Relaxed crystal structures

NaCaBe2(BO3)2F (Cc), relaxed in r2SCAN:
{"group": "Cc", "cell": {"a": 4.625, "b": 8.007, "c": 14.153, "beta": 89.69}, "sites": [["Na", "4a", 0, 0.005, 0], ["Ca", "4a", 0.0119, 0.01, 0.2511], ["Be", "4a", 0.0072, 0.3189, 0.1135], ["Be", "4a", 0.0354, 0.3399, 0.8892], ["B", "4a", 0.0266, 0.3188, 0.3625], ["B", "4a", 0.4896, 0.1529, 0.1399], ["O", "4a", 0.1464, 0.4749, 0.3672], ["O", "4a", 0.1956, 0.1797, 0.3771], ["O", "4a", 0.2407, 0.2035, 0.8386], ["O", "4a", 0.2811, 0.3303, 0.6271], ["O", "4a", 0.3101, 0.2829, 0.1664], ["O", "4a", 0.3665, -0.0032, 0.1314], ["F", "4a", 0.1085, 0.3078, 0.0018]]}

CaPr2BeO5 (Pna21), relaxed in r2SCAN:
{"group": "Pna2_1", "cell": {"a": 9.512, "b": 6.528, "c": 7.237}, "sites": [["Ca", "4a", 0.1771, 0.0781, 0], ["Pr", "4a", 0.0243, 0.5985, 0.2332], ["Pr", "4a", 0.1708, 0.0741, 0.452], ["Be", "4a", 0.1045, 0.8074, 0.731], ["O", "4a", 0.013, 0.0187, 0.7286], ["O", "4a", 0.0705, 0.6902, 0.9203], ["O", "4a", 0.0749, 0.6938, 0.5389], ["O", "4a", 0.2236, 0.3592, 0.2297], ["O", "4a", 0.2278, 0.3316, 0.7295]]}

NaCaBeSi2O6F (P212121), relaxed in r2SCAN:
{"group": "P2_12_12_1", "cell": {"a": 7.38, "b": 7.401, "c": 9.941}, "sites": [["Na", "4a", 0.1054, 0.183, 0.2454], ["Ca", "4a", 0.0781, 0.1452, 0.7609], ["Be", "4a", 0.1206, 0.8589, 0.5332], ["Si", "4a", 0.0984, 0.8579, 0.0242], ["Si", "4a", 0.2349, 0.4907, 0.9998], ["O", "4a", 0.0784, 0.4119, 0.903], ["O", "4a", 0.0906, 0.8546, 0.8643], ["O", "4a", 0.1011, 0.4141, 0.4107], ["O", "4a", 0.1458, 0.657, 0.0904], ["O", "4a", 0.1779, 0.6622, 0.5949], ["O", "4a", 0.244, 0.992, 0.0901], ["F", "4a", 0.1232, 0.8519, 0.3738]]}

Rb2Ca2Be3F12 (P213), relaxed in r2SCAN:
{"group": "P2_13", "cell": {"a": 10.494}, "sites": [["Rb", "4a", 0.0426, 0.0426, 0.0426], ["Rb", "4a", 0.8064, 0.8064, 0.8064], ["Ca", "4a", 0.327, 0.327, 0.327], ["Ca", "4a", 0.587, 0.587, 0.587], ["Be", "12b", 0.0077, 0.2251, 0.3736], ["F", "12b", 0.0083, 0.0891, 0.3169], ["F", "12b", 0.0121, 0.0849, 0.7301], ["F", "12b", 0.0431, 0.8219, 0.2252], ["F", "12b", 0.083, 0.8572, 0.7635]]}

Cs2Ca2Be3F12 (P213), relaxed in r2SCAN:
{"group": "P2_13", "cell": {"a": 10.644}, "sites": [["Cs", "4a", 0.0633, 0.0633, 0.0633], ["Cs", "4a", 0.2944, 0.2944, 0.2944], ["Ca", "4a", 0.5808, 0.5808, 0.5808], ["Ca", "4a", 0.8424, 0.8424, 0.8424], ["Be", "12b", 0.0311, 0.7382, 0.1247], ["F", "12b", 0.0032, 0.1004, 0.3475], ["F", "12b", 0.022, 0.9429, 0.7926], ["F", "12b", 0.012, 0.8175, 0.246], ["F", "12b", 0.0801, 0.169, 0.7496]]}

CaY2BeO5 (Pna21), relaxed in PBE0:
{"group": "Pna2_1", "cell": {"a": 9.194, "b": 6.299, "c": 6.907}, "sites": [["Ca", "4a", 0.1761, 0.0801, 0], ["Y", "4a", 0.0212, 0.5958, 0.2356], ["Y", "4a", 0.1742, 0.0694, 0.4552], ["Be", "4a", 0.1037, 0.8052, 0.734], ["O", "4a", 0.0096, 0.0219, 0.7321], ["O", "4a", 0.0726, 0.6917, 0.5349], ["O", "4a", 0.074, 0.6792, 0.9289], ["O", "4a", 0.219, 0.3619, 0.2333], ["O", "4a", 0.2221, 0.3347, 0.7335]]}
